Relaxed point defects in BiCd2AsO6 (Cmc21)

Each is one defect in a periodic cell, named by the atoms that it adds and removes. Nearby atoms may have rearranged, and its site needn't be the most stable one. Unless it was free, the lattice is the bulk crystal's, which may come from another functional.

O in place of one Bi atom (As8Bi7Cd16O49, charge -5), loosely relaxed in r2SCAN:
80
Lattice="-8.6569 0 5.4624 -8.6569 0 -5.4624 0 -11.9754 0" pbc="T T T"
As -8.616 -3.882 -5.135
O -9.999 -3.127 -4.522
O -8.671 -5.422 -4.382
O -8.689 -8.177 -4.252
O -10.116 -0.167 -3.793
O -7.19 -0.242 -3.786
Cd -11.335 -10.821 -2.665
Cd -6.032 -10.823 -2.683
Cd -6.953 -4.989 -2.715
Cd -10.352 -4.944 -2.702
As -8.694 -8.239 -2.559
Bi -8.68 -1.11 -2.599
As -12.907 -2.287 -2.43
As -4.332 -2.312 -2.435
O -7.293 -8.961 -1.931
O -10.118 -8.924 -1.936
O -5.567 -3.361 -1.949
O -11.622 -3.251 -1.9
O -8.68 -6.694 -1.787
O -14.348 -2.964 -1.833
O -12.731 -0.791 -1.657
O -4.575 -0.844 -1.631
O -13.046 -9.872 -1.499
O -4.317 -9.892 -1.512
O -8.628 -4.015 -1.431
O -5.643 -6.177 -1.28
O -11.701 -6.133 -1.281
O -14.316 -5.867 -1.337
O -3.029 -5.865 -1.327
O -9.97 -11.871 -1.145
O -7.337 -11.911 -1.136
Cd -6.958 -7.363 0.01
Cd -15.577 -7.297 -0.036
Cd -10.389 -7.333 0.003
Cd -1.772 -7.269 -0.016
Bi -12.945 -4.847 0.009
Bi -4.431 -4.846 -0.008
Bi -8.639 -10.732 0.162
As -13.024 -9.876 0.217
As -4.367 -9.882 0.205
As -8.628 -3.708 0.243
Cd -14.723 -1.283 0.15
Cd -2.563 -1.253 0.151
Cd -11.309 -1.029 0.216
Cd -5.982 -1.045 0.24
O -5.809 -9.183 0.744
O -7.169 -2.991 0.74
O -10.026 -2.898 0.739
O -14.409 -9.109 0.825
O -11.646 -9.07 0.783
O -3.052 -9.011 0.826
O -13.024 -11.42 0.915
O -4.27 -11.422 0.907
O -15.815 -3.248 0.904
O -8.663 -5.135 1.197
O -8.683 -7.916 1.263
O -12.942 -2.21 1.319
O -4.308 -2.221 1.323
O -14.225 -6.09 1.361
O -5.777 -5.971 1.401
O -3.101 -6.03 1.39
O -11.551 -5.941 1.413
O -9.985 -11.804 1.529
O -7.331 -11.832 1.537
Bi -12.736 -7.22 2.734
Bi -4.556 -7.197 2.741
Cd -10.321 -4.696 2.791
Cd -6.957 -4.658 2.759
Bi -8.671 -1.056 2.939
As -8.676 -8.147 2.996
Cd -10.876 -10.423 3.066
Cd -6.488 -10.424 3.094
O -10.537 -8.188 3.211
O -6.819 -8.186 3.206
O -8.68 -9.802 3.387
O -11.521 -2.939 3.616
O -8.681 -6.7 3.995
O -8.633 -3.861 4.083
O -10.174 -0.198 4.135
O -7.139 -0.239 4.138

O in place of one Bi atom (As8Bi7Cd16O49, charge -4, atomic moments summing to 0.9 μB), loosely relaxed in r2SCAN:
80
Lattice="-8.6569 0 5.4624 -8.6569 0 -5.4624 0 -11.9754 0" pbc="T T T"
As -8.614 -3.873 -5.14
O -9.989 -3.104 -4.522
O -8.669 -5.412 -4.387
O -8.688 -8.181 -4.248
O -10.119 -0.157 -3.808
O -7.198 -0.228 -3.812
Cd -11.337 -10.812 -2.668
Cd -6.029 -10.824 -2.686
Cd -6.96 -4.967 -2.704
Cd -10.344 -4.921 -2.693
As -8.694 -8.244 -2.553
Bi -8.685 -1.121 -2.624
As -12.915 -2.28 -2.43
As -4.327 -2.302 -2.435
O -7.3 -8.983 -1.924
O -10.12 -8.929 -1.931
O -5.565 -3.339 -1.93
O -11.624 -3.228 -1.882
O -8.67 -6.698 -1.784
O -14.364 -2.945 -1.833
O -12.76 -0.777 -1.66
O -4.558 -0.825 -1.64
O -13.063 -9.888 -1.497
O -4.303 -9.906 -1.508
O -8.629 -3.995 -1.424
O -5.644 -6.168 -1.284
O -11.694 -6.121 -1.284
O -14.319 -5.888 -1.331
O -3.023 -5.879 -1.323
O -9.97 -11.887 -1.155
O -7.338 -11.931 -1.146
Cd -6.949 -7.362 0.008
Cd -15.585 -7.286 -0.014
Cd -10.397 -7.334 -0.001
Cd -1.766 -7.261 0.001
Bi -12.951 -4.851 0.012
Bi -4.425 -4.854 -0.003
Cd -14.711 -1.287 0.14
Cd -2.571 -1.253 0.142
Bi -8.635 -10.738 0.154
As -13.021 -9.884 0.222
As -4.37 -9.891 0.212
Cd -5.971 -1.067 0.224
Cd -11.32 -1.049 0.198
As -8.625 -3.707 0.255
O -5.827 -9.211 0.742
O -14.394 -9.099 0.834
O -11.624 -9.105 0.779
O -3.064 -9.008 0.837
O -7.17 -2.986 0.76
O -10.012 -2.883 0.765
O -13.037 -11.43 0.922
O -4.267 -11.431 0.917
O -15.813 -3.231 0.898
O -8.684 -7.913 1.247
O -8.663 -5.138 1.199
O -12.945 -2.218 1.318
O -4.301 -2.228 1.322
O -14.236 -6.078 1.376
O -5.765 -5.98 1.404
O -3.084 -6.019 1.402
O -11.562 -5.945 1.415
O -9.99 -11.836 1.535
O -7.327 -11.868 1.551
Bi -12.779 -7.198 2.736
Bi -4.508 -7.175 2.74
Cd -10.327 -4.698 2.792
Cd -6.952 -4.669 2.763
Bi -8.685 -1.068 2.918
As -8.679 -8.141 2.971
Cd -10.889 -10.422 3.058
Cd -6.474 -10.426 3.083
O -10.512 -8.219 3.231
O -6.846 -8.219 3.223
O -8.676 -9.827 3.287
O -11.508 -2.915 3.618
O -8.679 -6.705 3.978
O -8.634 -3.856 4.077
O -10.143 -0.156 4.157
O -7.177 -0.194 4.167
